Relaxed surfaces of La7Na2 (P-3m1)

Miller indices refer to the conventional cell with roughly a = 3.8 Å, c = 27.7 Å. A slab's termination, or an adsorbate's site, needn't be the most stable one. Unless it was free, the lattice is the bulk crystal's, which may come from another functional.

A (0001) slab (7 La and 2 Na atoms), relaxed in r2SCAN+rVV10:
9
Lattice="3.759 0 0 -1.8795 3.2554 0 0 0 40.3071" pbc="T T F"
Na 1.879 1.085 7.869
La 0 0 11.025
La 0 2.17 14.058
La 1.879 1.085 17.096
La 0 0 20.153
La 0 2.17 23.21
La 1.879 1.085 26.249
La 0 0 29.283
Na 0 2.17 32.438

A (01-13) slab (28 La and 8 Na atoms, net moment 0.8 μB), relaxed in r2SCAN+rVV10:
36
Lattice="3.759 0 0 -1.8795 29.449 0 0 0 24.9635" pbc="T T F"
La 1.879 1.09 7.92
La 0 4.315 7.937
Na 1.88 14.324 7.904
La 1.879 20.895 7.929
La 1.879 27.331 7.94
La 1.879 7.434 7.981
Na 0 10.94 7.961
La 0 24.122 7.99
La 0 17.818 8.138
La 0 8.478 10.93
Na 1.879 11.975 10.916
La 0 21.942 10.92
La 0 28.375 10.945
La 0 2.115 10.95
La 1.879 5.305 10.991
Na 0 15.323 10.956
La 1.88 18.795 11.011
La 1.879 25.165 10.979
La 1.879 9.58 13.942
La 0 0.006 14.023
La 1.88 3.204 14.01
La 0 6.425 14.028
Na 0 13.055 14.001
Na 1.88 16.406 14.047
La 0 19.899 14.032
La 1.88 23.074 13.964
La 0 26.272 14.04
La 0 10.546 16.804
La 0 4.234 17.004
La 1.88 7.476 17.004
Na 1.879 14.042 17.049
Na 0 17.432 17.013
La 1.88 20.928 16.981
La 0 24.044 17.016
La 1.88 27.264 17.034
La 1.88 1.02 17.056

A (10-10) slab (28 La and 8 Na atoms), relaxed in r2SCAN+rVV10:
36
Lattice="3.759 0 0 0 27.7824 0 0 0 31.9169" pbc="T T F"
La 0 18.785 8.237
La 1.879 21.736 9.058
Na 0 15.495 10.027
La 0 24.761 10.173
La 1.879 0.017 11.166
La 1.879 18.718 11.245
Na 0 12.223 12.092
La 0 3.07 12.193
La 0 21.722 12.229
La 1.879 6.113 13.222
Na 1.879 15.422 13.277
La 1.879 24.753 13.334
La 0 0.017 14.349
La 0 9.075 14.375
La 0 18.734 14.425
La 1.879 3.025 15.347
Na 1.879 12.327 15.367
La 1.879 21.747 15.48
La 0 6.034 16.437
Na 0 15.455 16.551
La 0 24.757 16.57
La 1.879 9.048 17.492
La 1.879 18.707 17.542
La 1.879 27.765 17.568
La 0 3.028 18.583
Na 0 12.361 18.639
La 0 21.67 18.695
La 1.879 6.06 19.688
La 1.879 24.712 19.724
Na 1.879 15.563 19.828
La 0 9.063 20.673
La 0 27.765 20.751
La 1.879 3.022 21.744
Na 1.879 12.285 21.884
La 0 6.046 22.86
La 1.879 8.998 23.682

A (01-12) slab (28 La and 8 Na atoms), relaxed in r2SCAN+rVV10:
36
Lattice="3.759 0 0 0 28.5351 0 0 0 27.9724" pbc="T T F"
Na 0 15.831 8.128
La 1.879 19.264 8.699
La 0 22.254 8.904
La 1.879 25.426 9.2
La 0 0.017 9.49
La 1.879 3.121 9.675
La 0 6.331 10.083
La 1.879 9.332 10.26
Na 0 12.871 10.507
Na 1.879 16.415 11.176
La 0 19.868 11.633
La 1.879 22.943 11.81
La 0 26.094 12.154
La 1.879 0.734 12.382
La 0 3.875 12.608
La 1.879 7.046 13.047
La 0 10.162 13.194
Na 1.879 13.655 13.63
Na 0 17.109 14.343
La 1.879 20.601 14.777
La 0 23.717 14.925
La 1.879 26.889 15.365
La 0 1.494 15.589
La 1.879 4.669 15.819
La 0 7.82 16.161
La 1.879 10.895 16.338
Na 0 14.35 16.797
Na 1.879 17.892 17.466
La 0 21.431 17.712
La 1.879 24.431 17.89
La 0 27.642 18.298
La 1.879 2.21 18.482
La 0 5.338 18.774
La 1.879 8.51 19.068
La 0 11.5 19.273
Na 1.879 14.933 19.846

A (01-12) slab (28 La and 8 Na atoms, net moment 0.8 μB), relaxed in r2SCAN+rVV10:
36
Lattice="3.759 0 0 0 28.5351 0 0 0 27.9724" pbc="T T F"
Na 0 15.616 8.008
La 1.879 19.076 8.514
La 0 22.162 8.634
La 1.879 25.363 9.035
La 0 0.022 9.31
La 1.879 3.214 9.617
La 0 6.42 9.96
La 1.879 9.523 10.333
Na 0 12.981 10.61
Na 1.879 16.331 11.08
La 0 19.758 11.481
La 1.879 22.894 11.719
La 0 26.085 12.111
La 1.879 0.747 12.405
La 0 3.918 12.74
La 1.879 7.085 13.097
La 0 10.255 13.379
Na 1.879 13.71 13.728
Na 0 17.066 14.23
La 1.879 20.517 14.6
La 0 23.688 14.872
La 1.879 26.861 15.258
La 0 1.492 15.57
La 1.879 4.677 15.889
La 0 7.871 16.234
La 1.879 11.015 16.484
Na 0 14.436 16.883
Na 1.879 17.779 17.361
La 0 21.236 17.643
La 1.879 24.337 18.002
La 0 27.537 18.341
La 1.879 2.187 18.692
La 0 5.387 18.977
La 1.879 8.607 19.308
La 0 11.678 19.441
Na 1.879 15.135 19.957

A (01-11) slab (28 La and 8 Na atoms, net moment 0.4 μB), relaxed in r2SCAN+rVV10 with the first 18 atoms held:
36
Lattice="3.759 0 0 -1.8795 27.9725 0 0 0 30.3903" pbc="T T F"
La 1.879 9.412 12.17
La 1.879 25.195 12.505
Na 0 12.755 12.87
La 1.879 0.379 13.228
Na 1.879 15.975 13.586
La 0 3.536 13.951
La 0 19.318 14.287
La 1.879 6.688 14.674
La 1.879 22.422 15.015
La 0 9.791 15.403
La 0 25.573 15.739
Na 1.879 13.134 16.104
La 0 0.758 16.461
Na 0 16.354 16.819
La 1.879 3.914 17.184
La 1.879 19.697 17.52
La 0 7.066 17.907
La 0 22.8 18.249
La 0 18.687 8.151
La 1.879 21.714 8.629
La 0 24.863 9.379
La 0 0.035 10.065
Na 0 15.589 10.305
La 1.879 3.182 10.771
La 1.879 18.956 11.139
La 0 6.344 11.471
La 0 22.056 11.781
La 1.879 10.152 18.551
La 1.879 25.938 18.898
Na 0 13.543 19.316
La 1.879 1.101 19.646
Na 1.879 16.825 20.134
La 0 4.248 20.326
La 1.879 7.408 21.055
La 0 10.446 21.548
Na 1.879 13.783 22.419

A (02-23) slab (49 La and 14 Na atoms, net moment 0.6 μB), relaxed in r2SCAN+rVV10 with the first 30 atoms held:
63
Lattice="3.759 0 0 -1.8795 56.4166 0 0 0 29.0305" pbc="T T F"
La 0 3.756 12.104
La 1.879 22.672 12.084
Na 0 41.389 12.1
La 1.879 6.945 12.645
La 0 25.861 12.626
Na 1.879 44.645 12.629
La 0 48.023 13.137
La 0 10.085 13.195
La 1.879 29.054 13.166
Na 1.879 13.462 13.703
La 0 32.247 13.707
La 1.879 51.162 13.687
Na 0 16.718 14.232
La 1.879 35.435 14.248
La 0 54.351 14.229
La 1.879 20.096 14.741
La 0 1.127 14.769
La 0 38.575 14.798
La 1.879 4.32 15.31
La 0 23.236 15.29
Na 1.879 41.952 15.306
La 1.879 26.424 15.832
Na 0 45.208 15.836
La 0 7.508 15.851
La 1.879 48.586 16.344
La 1.879 10.648 16.401
La 0 29.617 16.372
Na 0 14.026 16.909
La 1.879 32.81 16.913
La 0 51.726 16.894
Na 0 15.693 7.977
La 1.879 19.096 8.641
La 0 22.156 8.965
La 1.879 25.353 9.507
Na 0 44.115 9.523
La 0 28.541 10.011
La 1.879 47.559 10.135
Na 0 12.828 10.427
La 0 50.636 10.536
La 1.879 31.721 10.579
Na 1.879 16.128 11.055
La 0 34.906 11.093
La 1.879 53.8 11.123
La 1.879 0.571 11.604
La 0 19.551 11.616
La 1.879 38.002 11.674
Na 1.879 17.259 17.404
La 1.879 54.932 17.364
La 0 35.998 17.477
La 1.879 1.684 17.936
La 0 20.672 17.871
La 1.879 39.126 17.919
La 0 4.867 18.418
La 1.879 23.767 18.46
Na 0 42.549 18.562
La 1.879 8.03 19.003
La 0 26.961 18.986
La 0 11.11 19.393
La 1.879 30.146 19.513
Na 1.879 14.564 19.989
La 0 33.33 20.008
La 1.879 36.511 20.6
La 0 39.56 20.885

A (01-11) slab (28 La and 8 Na atoms), relaxed in r2SCAN+rVV10:
36
Lattice="3.759 0 0 -1.8795 27.9725 0 0 0 29.6894" pbc="T T F"
La 0 18.688 8.229
La 1.88 21.718 8.675
La 0 24.857 9.45
Na 1.88 12.209 9.609
La 0 0.025 10.079
Na 0 15.588 10.338
La 1.879 3.176 10.746
La 1.88 18.989 11.213
La -0.001 6.319 11.425
La 0 22.083 11.827
La 1.879 9.394 12.227
La 1.88 25.226 12.589
Na 0 12.763 12.806
La 1.879 0.396 13.243
Na 1.88 16.018 13.642
La 0 3.504 13.888
La 0.001 19.38 14.375
La 1.879 6.619 14.631
La 1.88 22.49 15.058
La -0.001 9.729 15.315
La 0 25.605 15.801
Na 1.879 13.09 16.046
La 0 0.74 16.447
Na 0 16.344 16.883
La 1.879 3.883 17.1
La 1.88 19.714 17.463
La 0 7.026 17.863
La 0.001 22.79 18.265
La 1.879 10.121 18.476
La 1.88 25.933 18.944
Na 0 13.522 19.352
La 1.88 1.112 19.611
Na 1.879 16.899 20.081
La 0 4.252 20.24
La 1.879 7.392 21.015
La 0 10.422 21.46

A (02-21) slab (49 La and 14 Na atoms), relaxed in r2SCAN+rVV10:
63
Lattice="3.759 0 0 -1.8795 55.6601 0 0 0 30.8252" pbc="T T F"
La 0 18.877 8.109
La 1.879 21.861 8.785
La 0 24.931 9.772
La 1.879 46.542 10.004
Na 0 15.675 10.055
La 1.879 28.011 10.627
La 0 49.538 10.596
Na 0 40.105 10.994
La 1.879 18.947 11.106
La 0 31.104 11.511
La 1.879 52.649 11.467
La 0 21.993 11.954
Na 1.879 43.372 11.95
La 1.879 0.099 12.211
Na 0 12.525 12.28
La 1.879 34.185 12.404
La 1.879 25.069 12.928
La 0 3.207 13.029
La 0 46.704 13.011
Na 1.879 15.75 13.309
La 0 37.187 13.442
La 1.879 6.35 13.799
La 0 28.155 13.807
La 1.879 49.784 13.767
Na 1.879 40.487 14.241
La 0 19.102 14.282
La 0 52.91 14.618
La 0 9.389 14.683
La 1.879 31.206 14.667
La 1.879 22.162 15.205
Na 0 43.682 15.292
La 0 0.38 15.411
Na 1.879 12.738 15.532
La 0 34.26 15.624
La 1.879 47.031 16.139
La 1.879 3.51 16.204
La 0 25.216 16.163
La 1.879 37.32 16.547
Na 0 15.935 16.585
La 1.879 28.267 17.022
La 0 50.07 17.022
La 0 6.635 17.054
La 1.879 19.235 17.386
Na 0 40.672 17.517
La 1.879 9.716 17.812
La 1.879 53.212 17.792
La 0 31.354 17.9
La 0 22.237 18.424
Na 1.879 43.897 18.544
La 1.879 0.66 18.61
Na 0 13.048 18.875
La 1.879 34.43 18.874
La 1.879 25.318 19.318
La 0 3.771 19.355
La 0 37.476 19.722
Na 1.879 16.316 19.831
La 1.879 6.881 20.225
La 0 28.412 20.202
La 0 9.876 20.82
Na 1.879 40.747 20.771
La 1.879 31.493 21.057
La 0 34.562 22.044
La 1.879 37.547 22.72

A (02-21) slab (49 La and 14 Na atoms, net moment 0.2 μB), relaxed in r2SCAN+rVV10 with the first 37 atoms held:
63
Lattice="3.759 0 0 -1.8795 55.6601 0 0 0 30.8252" pbc="T T F"
La 1.879 0.19 12.163
La 1.879 34.139 12.348
Na 0 12.566 12.525
La 0 46.771 12.695
La 1.879 25.006 12.883
La 0 3.3 13.068
La 0 37.195 13.256
Na 1.879 15.74 13.426
La 1.879 49.827 13.603
La 0 28.116 13.788
La 1.879 6.404 13.973
Na 1.879 40.492 14.15
La 0 19.036 14.32
La 0 52.931 14.508
La 1.879 31.225 14.693
La 0 9.46 14.881
Na 0 43.665 15.051
La 1.879 22.092 15.228
La 0 0.381 15.413
La 0 34.33 15.598
Na 1.879 12.757 15.775
La 1.879 46.962 15.945
La 0 25.197 16.133
La 1.879 3.49 16.317
La 1.879 37.385 16.506
Na 0 15.93 16.676
La 0 50.017 16.852
La 1.879 28.306 17.038
La 0 6.595 17.223
Na 0 40.682 17.399
La 1.879 19.227 17.569
La 1.879 53.122 17.758
La 0 31.415 17.942
La 1.879 9.651 18.13
Na 1.879 43.855 18.3
La 0 22.282 18.477
La 1.879 0.571 18.662
La 0 18.764 8.163
Na 0 43.365 8.699
La 1.879 21.762 8.786
La 0 24.848 9.747
La 1.879 46.677 9.681
Na 0 15.586 10.16
La 0 49.679 10.413
La 1.879 27.945 10.6
Na 0 40.22 10.829
La 1.879 18.88 11.16
La 1.879 52.748 11.352
La 0 31.046 11.514
Na 1.879 43.453 11.806
La 0 21.925 11.957
La 1.879 34.493 18.851
Na 0 12.958 19.131
La 1.879 25.375 19.314
La 0 3.664 19.466
La 0 37.541 19.665
La 0 28.474 20.221
La 1.879 6.741 20.412
Na 1.879 40.822 20.658
La 0 9.72 21.106
La 1.879 31.566 21.08
La 0 34.654 22.022
La 1.879 37.65 22.667

A (20-21) slab (49 La and 14 Na atoms, net moment 0.1 μB), relaxed in r2SCAN+rVV10 with the first 38 atoms held:
63
Lattice="3.759 0 0 1.8795 55.6601 0 0 0 31.328" pbc="T T F"
La 3.759 21.394 12.328
La 1.879 5.77 12.5
La 1.879 46.2 12.695
La 3.759 30.527 12.863
Na 1.879 15.105 13.047
La 1.879 55.279 13.227
Na 3.759 39.793 13.406
La 1.879 24.372 13.59
La 3.759 8.699 13.759
La 3.759 49.129 13.953
La 1.879 33.505 14.125
La 3.759 18.275 14.32
La 1.879 2.602 14.488
Na 1.879 42.84 14.672
La 3.759 27.354 14.852
Na 1.879 11.868 15.031
La 1.879 52.106 15.215
La 3.759 36.433 15.383
La 1.879 21.204 15.578
La 3.759 5.579 15.75
La 3.759 46.01 15.945
La 1.879 30.337 16.113
Na 3.759 14.915 16.297
La 3.759 55.089 16.476
Na 1.879 39.603 16.656
La 3.759 24.181 16.84
La 1.879 8.508 17.008
La 1.879 48.938 17.203
La 3.759 33.314 17.375
La 1.879 18.084 17.569
La 3.759 2.411 17.738
Na 3.759 42.65 17.922
La 1.879 27.164 18.101
Na 3.759 11.678 18.281
La 3.759 51.916 18.465
La 1.879 36.243 18.633
La 3.759 21.013 18.828
La 1.879 5.389 19
La 3.759 18.715 8.161
La 1.879 21.615 9.159
La 3.759 46.486 9.725
Na 3.759 15.329 9.776
La 3.759 24.573 10.451
La 1.879 49.362 10.772
La 1.879 18.46 11.158
Na 3.759 43.073 11.338
Na 3.759 12.013 11.732
La 1.879 27.545 11.662
La 3.759 52.314 12.062
La 3.759 30.11 19.255
Na 1.879 14.78 19.593
La 1.879 54.901 19.676
La 1.879 23.986 19.999
Na 3.759 39.331 20.046
La 3.759 8.338 20.173
La 1.879 33.033 20.524
La 1.879 2.216 20.875
La 3.759 26.963 21.297
Na 1.879 11.462 21.554
La 3.759 35.884 21.613
La 3.759 5.185 22.174
La 1.879 29.871 22.303
La 1.879 8.081 23.161

A (10-11) slab (28 La and 8 Na atoms, net moment 0.6 μB), relaxed in r2SCAN+rVV10 with the first 20 atoms held:
36
Lattice="3.759 0 0 1.8795 27.9725 0 0 0 31.0643" pbc="T T F"
La 3.759 5.046 12.118
La 3.759 26.836 12.486
La 1.879 20.654 12.854
Na 3.759 14.334 13.206
La 1.879 7.897 13.545
La 3.759 1.768 13.919
La 3.759 23.553 14.287
La 1.879 17.424 14.661
Na 3.759 10.987 14.999
La 1.879 4.667 15.351
La 1.879 26.457 15.719
La 3.759 20.275 16.088
Na 1.879 13.955 16.44
La 3.759 7.518 16.778
La 1.879 1.389 17.152
La 1.879 23.174 17.52
La 3.759 17.045 17.894
Na 1.879 10.608 18.232
La 3.759 4.288 18.584
La 3.759 26.078 18.953
La 3.759 24.388 8.146
La 1.879 18.274 8.517
La 1.879 27.206 9.309
La 3.759 21.083 9.72
Na 1.879 14.775 9.906
La 1.879 2.14 10.799
La 1.879 23.956 11.155
La 3.759 17.792 11.496
Na 1.879 11.322 11.709
La 1.879 19.816 19.095
Na 3.759 13.599 19.714
La 1.879 7.158 19.925
La 3.759 1.019 20.295
Na 3.759 10.21 21.479
La 1.879 3.913 21.748
La 3.759 6.757 22.911

A (10-14) slab (28 La and 8 Na atoms, net moment 0.1 μB), relaxed in r2SCAN+rVV10:
36
Lattice="3.759 0 0 0 30.6826 0 0 0 27.168" pbc="T T F"
La 0 4.496 8.349
La 1.879 18.297 8.498
Na 1.879 14.526 8.743
La 0 0.965 8.842
Na 1.879 10.579 9.402
La 0 27.989 9.381
La 0 24.388 9.944
La 1.879 6.757 10.289
La 0 20.641 10.424
La 1.879 3.123 11.07
La 0 16.937 11.157
La 1.879 30.216 11.582
Na 0 13.044 11.669
La 1.879 26.588 12.181
Na 0 9.317 12.469
La 1.879 22.925 12.709
La 0 5.467 13.107
La 1.879 19.244 13.289
La 0 1.768 13.879
La 1.879 15.546 14.062
La 0 28.769 14.459
Na 1.879 11.693 14.697
La 0 25.107 14.988
Na 1.879 7.968 15.497
La 0 21.479 15.586
La 1.879 4.074 16.012
La 0 17.89 16.099
La 1.879 0.371 16.744
La 0 14.252 16.88
La 1.879 27.308 17.224
Na 0 10.429 17.765
La 1.879 23.706 17.789
La 1.879 20.048 18.326
Na 0 6.485 18.424
La 0 2.714 18.672
La 1.879 16.515 18.817

A (10-15) slab (28 La and 8 Na atoms, net moment 7.4 μB), relaxed in r2SCAN+rVV10 with the first 13 atoms held:
36
Lattice="3.759 0 0 1.8795 32.1994 0 0 0 26.6399" pbc="T T F"
La 3.759 31.427 11.519
La 3.759 27.701 11.852
La 3.759 23.971 12.182
La 3.759 20.242 12.512
La 3.759 16.516 12.845
La 3.759 12.833 13.202
Na 3.759 8.941 13.438
Na 3.759 5.156 13.735
La 3.759 1.265 13.971
La 1.879 29.781 14.328
La 1.879 26.055 14.661
La 1.879 22.326 14.991
La 1.879 18.596 15.321
Na 3.759 12.154 7.864
Na 3.759 8.243 8.081
La 3.759 4.32 8.587
La 3.759 0.867 8.855
La 1.88 29.314 9.161
La 1.88 25.609 9.48
La 1.879 21.892 9.801
La 1.88 18.145 10.142
La 1.88 14.437 10.512
Na 1.879 10.579 10.58
Na 1.879 6.768 10.915
La 1.879 2.91 11.245
La 1.88 14.944 15.604
La 1.879 11.254 15.95
Na 1.879 7.368 16.356
Na 1.879 3.475 16.608
La 3.759 31.811 16.672
La 3.759 28.161 17.021
La 3.759 24.422 17.366
La 3.759 20.696 17.689
La 3.759 16.984 18.007
La 3.759 13.274 18.293
La 3.759 9.978 18.655

A (10-15) slab (28 La and 8 Na atoms, net moment 3.2 μB), relaxed in r2SCAN+rVV10 with the first 14 atoms held:
36
Lattice="3.759 0 0 1.8795 32.1994 0 0 0 26.5179" pbc="T T F"
La 3.759 27.263 11.292
La 3.759 23.533 11.622
La 3.759 19.807 11.954
La 3.759 16.124 12.312
Na 3.759 12.233 12.547
Na 3.759 8.448 12.845
La 3.759 4.556 13.08
La 3.759 0.873 13.438
La 1.879 29.347 13.77
La 1.879 25.617 14.1
La 1.879 21.887 14.431
La 1.879 18.162 14.763
La 1.879 14.478 15.121
Na 1.879 10.587 15.356
La 3.759 4.071 8.243
La 3.759 0.407 8.354
La 1.879 28.917 8.628
La 1.879 25.157 8.923
La 1.879 21.433 9.263
La 1.879 17.768 9.615
Na 1.879 13.927 9.702
Na 1.879 10.034 9.994
La 1.879 6.112 10.383
La 1.879 2.406 10.759
La 3.759 30.945 11.025
Na 1.879 6.827 15.721
La 1.879 2.934 15.847
La 3.759 31.401 16.204
La 3.759 27.688 16.486
La 3.759 23.976 16.802
La 3.759 20.266 17.121
La 3.759 16.556 17.464
La 3.759 13.041 17.724
Na 3.759 9.131 18.202
La 3.759 1.319 18.392
Na 3.759 5.107 18.489
